Relaxed point defects in CdMg7O8 (P4/mmm)

Each is one defect in a periodic cell, named by the atoms that it adds and removes. Nearby atoms may have rearranged, and its site needn't be the most stable one. Unless it was free, the lattice is the bulk crystal's, which may come from another functional.

One O vacancy (Cd5Mg35O39, charge +2), loosely relaxed in r2SCAN:
79
Lattice="0 4.3037 8.5774 4.3037 -8.6075 0 8.6075 4.3037 0" pbc="T T T"
Cd 4.311 -8.469 0.008
Cd 8.609 -4.303 -0.001
O 10.808 -4.202 0.006
Mg 2.155 -2.152 -0.001
O 8.527 -2.15 0
O 10.797 -0.098 0.002
O 6.458 0 0
Cd 8.607 0.047 0.008
O 2.118 0.097 0.001
O 4.389 2.151 0
Mg 6.484 2.155 0.002
O 8.633 2.235 0.005
O 6.412 -6.454 2.099
O 2.147 -2.151 2.107
O 6.444 -2.174 2.115
O 10.803 -2.154 2.101
O 6.476 2.172 2.132
Mg 6.457 -4.32 2.204
Mg 4.3 -2.166 2.155
Mg 8.573 -2.151 2.207
Mg 2.161 0.014 2.206
Mg 6.459 0.002 2.183
Mg 10.756 -0.013 2.206
Mg 4.346 2.15 2.207
Mg 8.609 2.167 2.189
Mg 6.461 4.316 2.216
O 4.3 -4.373 2.257
O 8.611 -4.306 2.275
O 4.297 0.013 2.259
O 8.618 -0.007 2.277
O 8.613 4.368 2.278
Mg 4.306 -6.458 2.419
O 4.301 -2.165 4.203
Mg 6.472 -2.154 4.242
Mg 10.741 2.153 4.243
Mg 4.306 -4.303 4.287
O 6.45 -4.306 4.289
O 8.61 -2.151 4.289
Mg 10.748 -2.149 4.33
O 2.154 0.001 4.29
Mg 4.308 0.01 4.257
O 6.453 -0.011 4.279
Mg 8.607 0.006 4.285
O 10.77 0.004 4.29
O 4.301 2.143 4.29
Mg 2.176 2.152 4.331
Mg 6.458 2.152 4.286
O 8.616 2.162 4.287
Mg 4.309 4.299 4.291
O 6.462 4.314 4.299
Mg 8.608 4.295 4.317
O 8.615 6.469 4.374
Mg 4.306 -2.148 6.158
O 4.312 -4.234 6.318
O 4.302 -0.062 6.297
O 8.609 0.002 6.3
O 4.297 4.312 6.299
O 8.619 4.292 6.316
Mg 6.463 -4.29 6.371
Mg 8.646 -2.152 6.37
Mg 2.147 -0.014 6.372
Mg 6.455 -0.012 6.362
Mg 10.762 0.016 6.374
Mg 4.306 2.137 6.388
O 6.439 2.132 6.44
Mg 8.568 2.154 6.371
Mg 6.457 4.303 6.394
Mg 8.615 6.471 6.422
O 6.415 -2.149 6.473
O 10.775 -2.129 6.458
O 2.161 2.152 6.469
O 10.807 2.15 6.477
Mg 6.701 -2.156 8.576
Cd 4.299 -0.137 8.567
O 6.408 -0.103 8.572
O 4.284 2.07 8.572
Mg 6.432 2.151 8.57
Mg 10.518 2.156 8.576
Cd 4.31 4.257 8.568

One interstitial O atom (Cd5Mg35O41, charge -2), loosely relaxed in r2SCAN:
81
Lattice="0 4.3037 8.5774 4.3037 -8.6075 0 8.6075 4.3037 0" pbc="T T T"
Cd 4.31 -4.389 0.019
O 4.357 -2.22 0.007
Cd 4.229 -0.017 0.023
Cd 4.391 -8.518 0.054
Cd 8.624 -4.311 0.056
O 5.637 -7.281 1.248
O 2.135 -2.191 2.129
O 6.466 -2.126 2.144
O 10.805 -2.106 2.131
O 6.406 2.072 2.128
Mg 4.285 -2.163 2.18
Mg 8.654 -2.114 2.211
Mg 2.091 -0.078 2.22
Mg 6.433 -0.02 2.19
Mg 10.764 -0.003 2.182
Mg 8.549 2.107 2.186
Mg 6.477 4.31 2.203
Mg 4.312 -6.43 2.252
O 4.308 -4.283 2.296
Mg 6.502 -4.191 2.27
O 8.771 -4.126 2.298
O 4.286 -0.035 2.294
O 8.601 -0.011 2.286
Mg 4.37 2.145 2.257
O 8.406 4.046 2.404
O 6.908 -5.972 2.589
Mg 4.317 -4.295 4.283
Mg 10.76 -2.159 4.297
O 4.278 -2.14 4.265
Mg 6.472 -2.109 4.321
O 8.627 -2.111 4.3
O 2.127 -0.039 4.263
Mg 4.301 0.012 4.285
O 6.463 -0.024 4.288
Mg 8.609 -0.012 4.304
O 10.752 -0.011 4.272
Mg 2.185 2.127 4.336
Mg 6.475 2.147 4.311
O 8.569 2.074 4.311
Mg 10.71 2.125 4.268
Mg 4.297 4.273 4.272
O 6.442 4.311 4.33
Mg 8.569 4.273 4.306
O 8.603 6.445 4.29
O 6.44 -4.127 4.376
O 4.45 2.12 4.382
O 4.268 -4.326 6.25
Mg 6.448 -4.303 6.341
Mg 4.263 -2.158 6.301
O 4.307 0.007 6.258
O 8.6 -0.02 6.308
O 2.146 2.022 6.341
O 10.635 2.139 6.326
O 4.335 4.306 6.268
O 8.576 4.285 6.286
Mg 8.624 -2.161 6.374
O 6.468 -2.112 6.446
Mg 2.145 -0.049 6.353
Mg 6.445 0.006 6.385
Mg 10.773 0.003 6.394
Mg 4.311 2.133 6.406
Mg 8.584 2.124 6.375
Mg 6.426 4.297 6.383
O 6.452 6.449 6.425
Mg 8.607 6.473 6.388
O 6.483 2.138 6.466
O 3.959 -2.093 8.175
O 2.211 3.93 8.206
Mg 6.536 -2.057 8.508
O 10.772 -0.029 8.543
Mg 2.131 2.055 8.509
Mg 10.693 2.143 8.52
O 4.322 6.445 8.538
O 8.55 6.46 8.548
O 6.472 0.029 8.561
Mg 6.449 2.141 8.573
O 8.602 2.158 8.574
O 6.408 4.281 8.575
Cd 8.565 4.312 8.558
O 10.717 4.324 8.57
Mg 6.455 6.471 8.56

One interstitial O atom (Cd5Mg35O41, charge -1, atomic moments summing to 0.9 μB), loosely relaxed in r2SCAN:
81
Lattice="0 4.3037 8.5774 4.3037 -8.6075 0 8.6075 4.3037 0" pbc="T T T"
Cd 4.303 -4.361 0.006
Cd 8.622 -4.309 0.034
O 4.336 -2.198 0.001
Cd 4.251 -0.014 0.014
Cd 0.076 0.076 0.089
O 5.776 -7.149 1.407
O 2.137 -2.19 2.127
O 6.458 -2.133 2.137
O 10.778 -2.123 2.127
O 6.42 2.09 2.126
Mg 4.224 -6.435 2.247
Mg 6.486 -4.189 2.236
Mg 4.293 -2.169 2.181
Mg 8.643 -2.129 2.2
Mg 2.129 -0.129 2.228
Mg 6.441 -0.021 2.188
Mg 10.75 0 2.181
Mg 4.39 2.14 2.228
Mg 8.551 2.112 2.185
Mg 6.455 4.294 2.199
O 4.306 -4.304 2.29
O 8.72 -4.181 2.299
O 4.278 -0.028 2.291
O 8.599 -0.012 2.284
O 8.437 4.106 2.347
O 6.874 -6.021 2.555
Mg 4.312 -4.301 4.286
O 4.28 -2.15 4.265
Mg 10.748 -2.159 4.303
Mg 6.463 -2.126 4.311
O 8.62 -2.127 4.291
O 2.128 -0.028 4.265
Mg 4.302 0.006 4.286
O 6.457 -0.018 4.281
Mg 8.606 -0.011 4.297
O 10.753 -0.013 4.274
Mg 6.465 2.146 4.308
O 8.579 2.098 4.298
Mg 10.721 2.119 4.282
Mg 4.309 4.292 4.288
O 6.447 4.306 4.313
Mg 8.573 4.275 4.291
O 8.601 6.442 4.282
O 6.453 -4.184 4.35
Mg 2.166 2.13 4.363
O 4.408 2.134 4.356
O 4.274 -4.325 6.265
Mg 6.44 -4.322 6.346
Mg 4.256 -2.167 6.316
O 4.3 -0.001 6.266
O 8.601 -0.017 6.299
O 4.324 4.3 6.282
O 8.584 4.29 6.279
Mg 8.622 -2.16 6.366
O 6.462 -2.125 6.414
Mg 2.141 -0.035 6.357
Mg 6.448 0.007 6.37
Mg 10.773 -0.007 6.392
O 2.146 2.061 6.375
Mg 4.316 2.135 6.397
Mg 8.592 2.131 6.373
O 10.674 2.141 6.36
Mg 6.434 4.295 6.38
O 6.447 6.446 6.428
Mg 8.593 6.472 6.39
O 6.475 2.137 6.457
O 4.063 -2.133 8.263
O 2.17 4.033 8.284
Mg 6.5 -2.09 8.425
O 8.603 -2.161 8.548
Mg 2.133 2.085 8.511
Mg 10.717 2.14 8.517
O 6.463 0.006 8.563
O 10.774 -0.025 8.55
Mg 6.451 2.144 8.566
O 8.603 2.154 8.569
O 6.422 4.286 8.573
Cd 8.578 4.311 8.558
O 10.733 4.313 8.562
Mg 6.46 6.465 8.556
O 8.565 6.463 8.553

One interstitial Mg atom (Cd5Mg36O40, charge +2), loosely relaxed in r2SCAN:
81
Lattice="0 4.3037 8.5774 4.3037 -8.6075 0 8.6075 4.3037 0" pbc="T T T"
Mg 6.467 -6.429 0.008
O 6.451 -4.313 0.028
Cd 8.609 -4.315 0.009
O 10.767 -4.297 0.012
Mg 6.486 -2.155 0.012
O 4.31 -2.131 0.018
Cd 0.006 0.007 0.029
O 2.17 -0.009 0.007
O 4.3 2.148 0.025
Mg 6.469 2.16 0.003
O 8.622 2.157 0.001
Mg 4.01 -6.148 1.936
Mg 2.469 -0.292 1.957
O 2.151 -2.204 2.106
O 6.483 -2.164 2.136
O 10.698 -2.124 2.115
O 6.453 2.148 2.142
O 2.167 2.16 2.148
Mg 6.485 -4.279 2.19
Mg 4.396 -2.216 2.188
Mg 8.596 -2.137 2.185
Mg 6.475 -0.018 2.181
Mg 10.676 0.052 2.19
Mg 8.575 2.108 2.178
Mg 4.338 2.153 2.186
Mg 6.41 4.299 2.182
O 4.3 -4.256 2.269
O 8.605 -4.308 2.302
O 4.375 -0.032 2.269
O 8.592 0.003 2.283
O 8.547 4.264 2.376
Mg 1.104 1.111 3.273
O 2.194 -0.056 4.224
O 4.289 -6.387 4.256
Mg 4.301 -4.267 4.292
O 6.482 -4.225 4.313
Mg 8.675 -4.201 4.29
O 4.307 -2.16 4.28
Mg 6.471 -2.134 4.303
O 8.622 -2.132 4.292
Mg 10.744 -2.118 4.297
Mg 4.332 -0.04 4.276
O 6.451 -0.029 4.295
Mg 8.598 -0.023 4.295
O 10.762 0 4.278
Mg 6.393 2.047 4.289
O 8.57 2.067 4.302
Mg 10.765 2.105 4.288
O 4.352 2.151 4.303
O 6.402 4.3 4.308
Mg 8.298 3.972 4.406
Mg 2.473 2.496 4.563
O 4.318 -4.298 6.299
Mg 2.141 -0.023 6.343
O 4.294 0.004 6.26
O 8.611 -0.022 6.299
O 4.286 4.297 6.275
O 8.608 4.301 6.269
Mg 4.293 -2.15 6.375
Mg 8.613 -2.126 6.39
Mg 6.469 -0.024 6.389
Mg 10.768 -0.011 6.382
Mg 4.386 2.144 6.44
O 6.465 2.141 6.449
Mg 8.601 2.073 6.422
O 10.746 2.145 6.414
Mg 6.428 4.319 6.427
O 6.461 6.454 6.442
Mg 8.598 6.467 6.38
Mg 6.439 -4.208 6.461
O 6.452 -2.137 6.473
O 2.174 2.158 6.457
Cd 4.311 0.037 8.494
Mg 2.147 2.091 8.523
Mg 10.693 2.144 8.506
Cd 4.349 4.32 8.517
O 4.273 -2.134 8.564
O 2.158 -0.021 8.554
O 8.6 2.143 8.556
O 6.478 4.305 8.57
Cd 8.613 4.3 8.561

One interstitial Cd atom (Cd6Mg35O40, charge +2), loosely relaxed in r2SCAN:
81
Lattice="0 4.3037 8.5774 4.3037 -8.6075 0 8.6075 4.3037 0" pbc="T T T"
O 4.332 -6.472 0.034
Cd 4.278 0.022 0.01
O 6.427 0.018 0.001
Mg 6.423 2.155 0.001
O 8.607 2.181 0.013
Cd 1.823 0.29 1.84
Mg 4.529 -2.421 1.932
O 6.494 -6.252 2.126
O 2.153 -2.191 2.103
O 6.475 -2.15 2.098
O 10.704 -2.107 2.096
O 6.417 2.166 2.127
Mg 4.165 -6.357 2.172
O 4.276 -4.325 2.24
Mg 6.523 -4.275 2.181
Mg 10.686 -4.267 2.164
Mg 8.598 -2.127 2.162
Mg 6.483 0.034 2.163
Mg 10.701 -0.003 2.154
Mg 4.314 2.235 2.174
Mg 8.534 2.164 2.17
O 8.611 -4.255 2.268
O 8.585 0.03 2.27
O 8.378 4.301 2.286
O 4.381 0.056 2.368
Mg 3.146 -1.054 3.24
O 4.286 -6.439 4.239
Mg 4.277 -4.32 4.245
O 4.266 -2.183 4.219
O 6.432 -4.257 4.257
Mg 8.603 -4.252 4.275
Mg 10.72 -2.153 4.269
Mg 6.453 -2.14 4.267
O 8.573 -2.137 4.27
Mg 8.538 -0.062 4.266
O 10.706 -0.062 4.283
O 2.089 0.046 4.309
O 6.502 0.038 4.282
Mg 2.132 2.216 4.273
O 8.559 2.169 4.292
O 4.317 2.257 4.289
Mg 6.502 2.281 4.271
Mg 8.551 4.35 4.28
O 6.425 4.355 4.29
Mg 4.601 0.349 4.394
Mg 10.451 1.833 4.561
O 4.256 -4.283 6.216
Mg 6.434 -4.271 6.296
Mg 4.288 -2.138 6.319
O 4.296 0.018 6.25
O 8.604 0.023 6.266
O 4.286 4.346 6.277
O 8.583 4.324 6.272
Mg 8.592 6.457 6.334
Mg 8.586 -2.154 6.367
O 6.42 -2.092 6.382
O 10.743 -2.147 6.444
Mg 10.716 -0.082 6.427
Mg 2.126 0.032 6.364
Mg 6.492 0.041 6.383
O 2.134 2.16 6.385
O 6.434 2.191 6.415
Mg 8.53 2.196 6.429
Mg 4.28 2.253 6.401
Mg 6.424 4.352 6.377
O 10.739 2.146 6.464
O 2.128 4.29 8.303
Cd 12.825 0.002 8.429
Mg 6.448 -2.031 8.45
O 2.138 0.016 8.538
Cd 4.274 -0.027 8.482
O 6.428 0.067 8.528
Mg 2.12 2.144 8.491
O 4.302 2.16 8.541
Mg 6.483 2.194 8.51
O 8.58 2.181 8.546
O 8.551 -2.136 8.572
Cd 8.578 0.026 8.558
O 10.708 0.002 8.561
Mg 10.71 2.162 8.557
Cd 8.588 4.337 8.553

One interstitial Cd atom (Cd6Mg35O40, charge +1, atomic moments summing to 0.7 μB), loosely relaxed in r2SCAN:
81
Lattice="0 4.3037 8.5774 4.3037 -8.6075 0 8.6075 4.3037 0" pbc="T T T"
O 4.321 -6.473 0.028
Mg 6.413 2.146 0.002
O 8.606 2.173 0.017
Cd 4.208 0.017 0.105
Cd 1.743 0.364 1.708
Mg 4.514 -2.416 1.995
O 6.499 -6.194 2.144
O 6.486 -2.167 2.101
O 10.696 -2.108 2.103
O 6.435 2.177 2.127
Mg 4.155 -6.367 2.19
O 4.28 -4.339 2.248
Mg 6.528 -4.259 2.181
Mg 10.673 -4.279 2.171
O 2.151 -2.329 2.177
Mg 8.6 -2.131 2.174
Mg 6.515 0.043 2.179
Mg 10.692 -0.03 2.166
Mg 4.308 2.201 2.193
Mg 8.57 2.187 2.179
O 8.619 -4.259 2.278
O 8.576 0.009 2.278
O 8.321 4.333 2.304
O 4.538 0.057 2.417
Mg 3.071 -0.923 3.089
Mg 4.266 -4.321 4.232
O 6.428 -4.24 4.241
O 4.206 -2.116 4.174
Mg 8.612 -4.266 4.283
Mg 10.72 -2.165 4.288
Mg 6.464 -2.115 4.259
O 8.583 -2.142 4.278
O 12.889 -2.137 4.251
O 10.702 -0.073 4.296
O 6.528 0.046 4.315
Mg 8.561 -0.047 4.281
Mg 2.137 2.171 4.26
O 4.321 2.231 4.304
O 8.583 2.166 4.298
Mg 6.506 2.264 4.277
O 6.419 4.344 4.306
Mg 8.578 4.34 4.284
O 2.111 0.023 4.393
Mg 4.597 0.283 4.413
Mg 10.538 1.876 4.496
O 4.236 -4.268 6.181
Mg 6.442 -4.276 6.228
Mg 4.279 -2.124 6.302
O 6.415 -2.07 6.347
O 4.314 0.02 6.285
O 8.608 0.02 6.28
O 4.294 4.34 6.282
O 8.571 4.32 6.282
Mg 8.598 6.448 6.331
Mg 8.592 -2.167 6.375
O 10.751 -2.145 6.447
Mg 10.704 -0.068 6.408
Mg 2.131 0.025 6.391
Mg 6.501 0.056 6.388
O 2.134 2.147 6.381
O 6.444 2.191 6.42
Mg 8.555 2.193 6.417
Mg 4.28 2.251 6.412
Mg 6.412 4.343 6.394
O 10.738 2.132 6.458
O 2.091 4.318 8.132
Mg 6.454 -2.028 8.409
Cd 12.814 -0.007 8.388
O 8.564 -2.134 8.545
Cd 4.274 -0.023 8.515
O 6.43 0.067 8.516
Mg 2.118 2.167 8.516
Mg 6.467 2.2 8.514
O 10.736 4.308 8.532
Cd 8.574 0.024 8.571
O 10.707 0.003 8.556
O 4.303 2.153 8.564
O 8.581 2.18 8.552
Mg 10.713 2.156 8.554
O 6.4 4.319 8.571
Cd 8.572 4.332 8.56

O in place of one Mg atom (Cd5Mg34O41, charge -2), loosely relaxed in r2SCAN:
80
Lattice="0 4.3037 8.5774 4.3037 -8.6075 0 8.6075 4.3037 0" pbc="T T T"
Cd 4.418 -8.508 0.001
O 2.376 1.628 1.367
Mg 4.273 -6.425 2.131
Mg 6.46 -4.146 2.127
O 2.128 -2.189 2.137
Mg 2.151 -0.158 2.127
Mg 4.286 2.129 2.067
O 6.481 2.151 2.135
Mg 4.302 -2.149 2.162
O 6.474 -2.099 2.158
Mg 8.621 -2.143 2.178
O 10.733 -2.134 2.152
Mg 6.447 0.011 2.176
Mg 10.762 0.008 2.182
Mg 8.593 2.146 2.174
Mg 6.455 4.306 2.152
O 8.611 -4.29 2.263
O 4.249 -4.231 2.278
O 4.351 -0.064 2.278
O 8.608 0.003 2.267
O 8.607 4.297 2.276
O 6.263 -6.062 2.469
O 2.152 -0.007 4.232
O 4.29 2.144 4.248
Mg 4.317 -4.288 4.272
O 6.448 -4.254 4.302
Mg 8.584 -4.304 4.258
O 4.282 -2.141 4.275
Mg 6.454 -2.124 4.284
O 8.623 -2.139 4.266
Mg 10.757 -2.145 4.282
O 12.877 -2.147 4.288
Mg 4.312 -0.001 4.263
O 6.464 0.027 4.273
Mg 8.602 -0.001 4.273
O 10.749 0.006 4.281
Mg 10.764 2.132 4.287
Mg 6.438 2.153 4.261
O 8.606 2.154 4.262
O 6.45 4.302 4.254
Mg 8.603 4.318 4.261
Mg 2.148 2.154 4.376
O 4.297 -4.293 6.268
O 6.46 -2.127 6.294
O 4.302 0.004 6.26
O 8.611 0.015 6.263
O 4.312 4.296 6.252
O 8.604 4.294 6.257
Mg 6.459 -4.23 6.407
O 10.807 -2.153 6.379
Mg 4.356 -2.144 6.424
Mg 8.575 -2.147 6.41
Mg 2.161 -0.041 6.351
Mg 6.458 -0.037 6.424
Mg 10.769 0 6.389
O 2.15 2.057 6.378
Mg 8.589 2.143 6.354
Mg 4.309 2.155 6.388
O 6.454 2.187 6.382
O 10.723 2.153 6.387
Mg 6.435 4.322 6.352
Mg 8.613 6.477 6.367
O 2.161 3.943 8.41
O 2.158 -0.002 8.55
Mg 2.177 2.034 8.51
Mg 10.695 2.13 8.549
Mg 6.435 2.229 8.532
O 6.443 4.278 8.548
Cd 8.604 4.301 8.545
O 4.619 6.453 8.481
Mg 6.547 6.482 8.536
O 4.039 -2.133 8.564
Cd 4.389 -0.064 8.567
Cd 8.546 -0.082 8.555
O 10.779 0.01 8.561
O 6.469 0.273 8.575
O 8.63 2.141 8.558
O 4.316 2.15 8.554
Cd 4.206 4.386 8.57
O 8.588 6.462 8.557

O in place of one Mg atom (Cd5Mg34O41, charge -4), loosely relaxed in r2SCAN:
80
Lattice="0 4.3037 8.5774 4.3037 -8.6075 0 8.6075 4.3037 0" pbc="T T T"
O 6.469 -4.038 0.03
Cd 8.619 0.04 0.011
Cd 4.339 -8.316 0.072
O 2.162 -0.344 0.112
O 3.538 -6.392 0.86
Mg 6.461 -4.378 2.132
Mg 4.305 -2.228 2.114
O 6.461 -2.09 2.128
Mg 10.897 -0.218 2.118
Mg 2.184 -0.006 2.149
Mg 4.265 2.156 2.136
O 6.473 2.192 2.139
Mg 10.754 -4.209 2.194
O 2.174 -2.254 2.16
Mg 8.523 -2.166 2.208
Mg 6.445 0.051 2.165
Mg 8.642 2.167 2.17
O 4.385 -4.281 2.328
O 8.564 -4.349 2.282
O 4.324 0.002 2.273
O 8.551 0.034 2.264
Mg 4.532 -6.505 2.382
O 10.413 -2.206 2.395
O 2.212 2.11 2.352
O 8.656 4.248 2.356
O 6.463 -4.295 4.245
Mg 6.499 -2.159 4.157
O 4.31 -2.147 4.216
O 6.452 0.093 4.214
Mg 10.766 2.102 4.228
Mg 4.369 -4.312 4.289
Mg 8.555 -4.284 4.309
O 8.64 -2.154 4.266
Mg 10.726 -2.166 4.316
O 2.175 -0.066 4.293
Mg 4.324 0.019 4.254
Mg 8.611 -0.023 4.261
O 10.785 -0.01 4.28
O 8.629 2.139 4.289
O 4.331 2.16 4.312
Mg 6.448 2.168 4.272
O 6.47 4.276 4.311
Mg 8.633 4.271 4.321
O 8.63 6.421 4.345
Mg 2.227 2.204 4.386
O 6.765 -1.987 5.99
O 4.269 -4.345 6.237
Mg 4.307 -2.129 6.207
O 4.314 -0.001 6.236
O 8.685 0.057 6.264
O 4.342 4.309 6.306
O 8.607 4.267 6.301
Mg 8.654 -2.13 6.367
Mg 6.463 -0.086 6.399
Mg 2.185 -0.028 6.381
Mg 10.8 -0.005 6.377
O 2.165 2.026 6.427
Mg 4.295 2.126 6.429
Mg 8.58 2.13 6.362
O 10.779 2.147 6.418
O 6.465 2.169 6.404
Mg 6.454 4.303 6.384
O 6.488 6.444 6.404
Mg 8.669 6.521 6.42
Mg 6.339 -3.785 6.761
O 5.325 -2.375 7.753
Cd 4.464 -0.438 8.519
O 2.166 0.008 8.509
O 10.729 -0.012 8.524
O 8.575 2.147 8.531
Mg 10.563 2.104 8.524
Cd 8.523 -0.107 8.552
Mg 2.212 2.036 8.562
O 4.33 2.054 8.558
Mg 6.42 2.195 8.555
Cd 4.239 4.311 8.565
O 6.453 4.283 8.56
O 4.555 6.415 8.561
Mg 6.522 6.513 8.569
O 8.57 6.527 8.568

O in place of one Mg atom (Cd5Mg34O41, charge -3, atomic moments summing to 0.9 μB), loosely relaxed in r2SCAN:
80
Lattice="0 4.3037 8.5774 4.3037 -8.6075 0 8.6075 4.3037 0" pbc="T T T"
O 6.465 -4.037 0.039
Mg 10.599 -2.186 0.034
Cd 8.608 0.026 0.012
Mg 6.52 2.193 0.007
O 2.16 -0.326 0.075
O 3.766 -6.471 0.566
Mg 6.45 -4.384 2.131
Mg 4.296 -2.196 2.139
O 6.462 -2.098 2.144
Mg 2.154 0.027 2.147
Mg 4.253 2.151 2.141
Mg 10.773 -4.27 2.185
O 2.154 -2.23 2.168
Mg 8.576 -2.169 2.204
Mg 10.795 -0.069 2.19
Mg 6.447 0.039 2.181
O 6.48 2.168 2.158
Mg 8.624 2.176 2.185
Mg 4.408 -6.479 2.322
O 4.326 -4.296 2.321
O 8.585 -4.33 2.293
O 10.571 -2.161 2.28
O 4.308 0 2.282
O 8.589 0.025 2.279
O 2.17 2.127 2.33
O 8.625 4.262 2.337
O 4.298 -2.151 4.24
Mg 6.49 -2.154 4.166
O 6.455 0.052 4.248
Mg 10.747 2.131 4.248
Mg 4.338 -4.311 4.291
O 6.455 -4.304 4.28
Mg 8.58 -4.302 4.299
O 8.66 -2.154 4.251
Mg 10.739 -2.161 4.294
O 2.159 -0.046 4.303
Mg 4.315 0.017 4.265
Mg 8.6 -0.014 4.28
O 10.769 0.002 4.299
O 8.618 2.142 4.305
Mg 2.195 2.174 4.348
O 4.326 2.151 4.309
Mg 6.448 2.152 4.289
O 6.464 4.287 4.303
Mg 8.619 4.281 4.311
O 8.604 6.437 4.333
O 6.746 -2.083 6.04
Mg 4.258 -2.142 6.241
O 4.279 -4.321 6.261
O 4.298 -0.007 6.253
O 8.66 0.03 6.278
O 4.329 4.291 6.296
O 8.607 4.28 6.299
Mg 8.668 -2.15 6.395
Mg 6.464 -0.12 6.441
Mg 2.163 -0.018 6.393
Mg 10.775 -0.003 6.402
O 2.154 2.079 6.419
Mg 4.306 2.129 6.422
Mg 8.585 2.125 6.387
O 6.464 2.171 6.414
O 10.769 2.151 6.426
Mg 6.452 4.298 6.385
O 6.487 6.442 6.409
Mg 8.636 6.491 6.409
Mg 6.427 -4.038 6.547
O 5.502 -2.247 7.694
Cd 4.416 -0.264 8.546
Cd 4.394 -4.104 8.576
Cd 8.531 -0.096 8.57
O 2.159 0.009 8.561
O 10.746 -0.019 8.558
Mg 2.192 2.051 8.568
O 4.316 2.077 8.573
O 8.597 2.15 8.565
Mg 6.429 2.2 8.573
Cd 4.235 4.331 8.572
O 6.447 4.279 8.573
O 4.554 6.422 8.57
O 8.576 6.505 8.57

O in place of one Cd atom (Cd4Mg35O41, charge -2), loosely relaxed in r2SCAN:
80
Lattice="0 4.3037 8.5774 4.3037 -8.6075 0 8.6075 4.3037 0" pbc="T T T"
O 2.168 -4.264 -0.001
O 8.562 -2.157 0
Mg 10.859 -1.977 0
Cd 8.614 -0.037 0.003
O 10.554 -3.831 0.055
Mg 4.297 -6.54 2.124
O 6.468 -6.455 2.119
O 6.463 -2.163 2.145
Mg 2.063 -0.005 2.123
O 6.464 2.106 2.146
Mg 8.614 2.262 2.072
Mg 6.578 4.311 2.086
Mg 6.452 -4.316 2.195
Mg 8.643 -2.171 2.187
O 2.171 -2.146 2.155
Mg 4.303 -2.147 2.196
O 10.775 -2.084 2.177
Mg 6.478 -0.024 2.216
Mg 10.76 0.03 2.22
Mg 4.324 2.138 2.187
O 4.316 -4.283 2.291
O 8.615 -4.315 2.281
O 4.324 -0.007 2.289
O 8.614 -0.025 2.304
O 8.626 4.317 2.346
Mg 4.309 -4.315 4.274
O 6.478 -4.307 4.277
Mg 6.463 -2.172 4.299
O 8.617 -2.163 4.289
Mg 2.157 -2.143 4.299
O 4.32 -2.141 4.287
Mg 10.795 -2.145 4.292
O 2.168 0.014 4.282
Mg 4.296 -0.014 4.283
O 6.469 -0.016 4.295
Mg 8.645 0.008 4.297
O 10.769 0.016 4.31
O 4.316 2.145 4.277
Mg 6.488 2.148 4.261
O 8.62 2.14 4.289
O 0.017 2.157 4.292
Mg 2.141 2.156 4.282
Mg 4.321 4.294 4.273
O 6.462 4.29 4.265
Mg 8.618 4.317 4.3
O 4.338 -4.287 6.221
O 4.316 0.015 6.275
O 8.623 -0.014 6.292
O 4.322 4.29 6.272
Mg 6.473 4.281 6.348
O 8.614 4.276 6.282
Mg 6.372 -4.313 6.445
Mg 4.303 -2.238 6.448
O 6.473 -2.155 6.449
Mg 8.635 -2.165 6.379
Mg 2.152 0.028 6.365
Mg 6.448 -0.014 6.373
O 6.463 2.138 6.421
Mg 8.641 2.131 6.39
O 2.178 2.155 6.419
Mg 4.306 2.153 6.372
O 10.778 2.204 6.422
O 6.461 6.404 6.411
Mg 10.905 0 6.519
Mg 8.616 6.561 6.493
O 11.623 -0.575 8.54
Mg 6.315 -2.282 8.574
O 4.294 -2.178 8.575
Cd 8.529 -0.051 8.569
Cd 4.305 -0.02 8.574
O 6.432 0.009 8.573
O 4.316 2.139 8.575
Mg 2.095 2.214 8.574
Mg 6.445 2.151 8.573
O 6.432 4.247 8.571
O 2.095 4.289 8.574
Cd 4.245 4.29 8.571
Mg 6.509 6.283 8.572
O 4.401 6.435 8.572
O 8.716 6.359 8.568

O in place of one Cd atom (Cd4Mg35O41, charge -4), loosely relaxed in r2SCAN:
80
Lattice="0 4.3037 8.5774 4.3037 -8.6075 0 8.6075 4.3037 0" pbc="T T T"
Mg 6.422 -6.502 0.029
Cd 4.353 -4.37 0.048
Cd 8.993 -4.367 0.037
Mg 2.081 -2.09 0.02
O 1.992 0.007 0.005
Cd 4.21 -0.047 0.018
O 4.248 2.103 0.003
Mg 6.517 -2.226 0.057
Cd 8.597 0.023 0.068
Mg 6.395 1.966 0.071
O 8.675 2.228 0.135
Mg 12.44 -4.275 0.355
O 10.675 -3.514 1.071
Mg 9.211 -2.641 2.122
O 6.353 -2.146 2.14
O 6.397 1.921 2.125
Mg 4.13 -6.555 2.243
O 6.387 -6.475 2.164
Mg 6.437 -4.321 2.198
O 2.214 -2.087 2.167
Mg 4.307 -2.129 2.21
Mg 6.504 -0.088 2.217
Mg 2.125 0.033 2.185
Mg 4.317 2.178 2.209
Mg 8.504 2.237 2.213
O 8.369 -4.432 2.337
O 4.358 -4.214 2.292
O 4.25 -0.005 2.301
O 8.607 0.17 2.3
Mg 10.727 0.195 2.28
O 8.767 4.286 2.284
O 10.861 -1.65 2.516
Mg 6.504 -2.194 4.246
Mg 8.634 -0.034 4.25
Mg 6.437 2.162 4.201
Mg 4.286 -4.294 4.273
O 6.42 -4.322 4.319
Mg 10.768 -2.333 4.33
O 8.616 -2.211 4.26
O 4.314 -2.095 4.304
Mg 2.137 -2.034 4.295
O 2.152 0.026 4.34
Mg 4.312 -0.002 4.312
O 6.468 -0.043 4.306
O 10.754 0.248 4.336
O 4.283 2.092 4.321
Mg 2.078 2.153 4.324
O 8.58 2.192 4.308
Mg 4.309 4.225 4.293
Mg 8.507 4.305 4.288
O 6.418 4.176 4.373
O 8.586 6.446 4.365
O 4.364 -4.206 6.229
Mg 10.753 0.197 6.246
O 4.312 -0.022 6.327
O 8.615 0.007 6.265
O 4.21 4.21 6.314
O 8.595 4.246 6.338
O 6.333 6.106 6.27
Mg 6.375 -4.319 6.423
Mg 4.343 -2.182 6.399
Mg 8.639 -2.207 6.373
O 6.487 -2.148 6.434
Mg 6.516 -0.024 6.412
Mg 2.079 0.067 6.404
Mg 4.279 2.108 6.412
Mg 8.566 2.155 6.399
Mg 6.432 4.173 6.386
O 2.138 2.149 6.473
O 6.429 2.087 6.459
O 10.748 2.234 6.466
Mg 8.317 6.696 6.591
O 11.082 -0.706 7.794
O 8.572 2.15 8.517
Mg 10.784 2.315 8.55
O 4.292 -2.28 8.554
O 6.546 -0.041 8.555
O 2.171 0.059 8.565
O 4.281 2.11 8.569
O 6.416 4.207 8.566
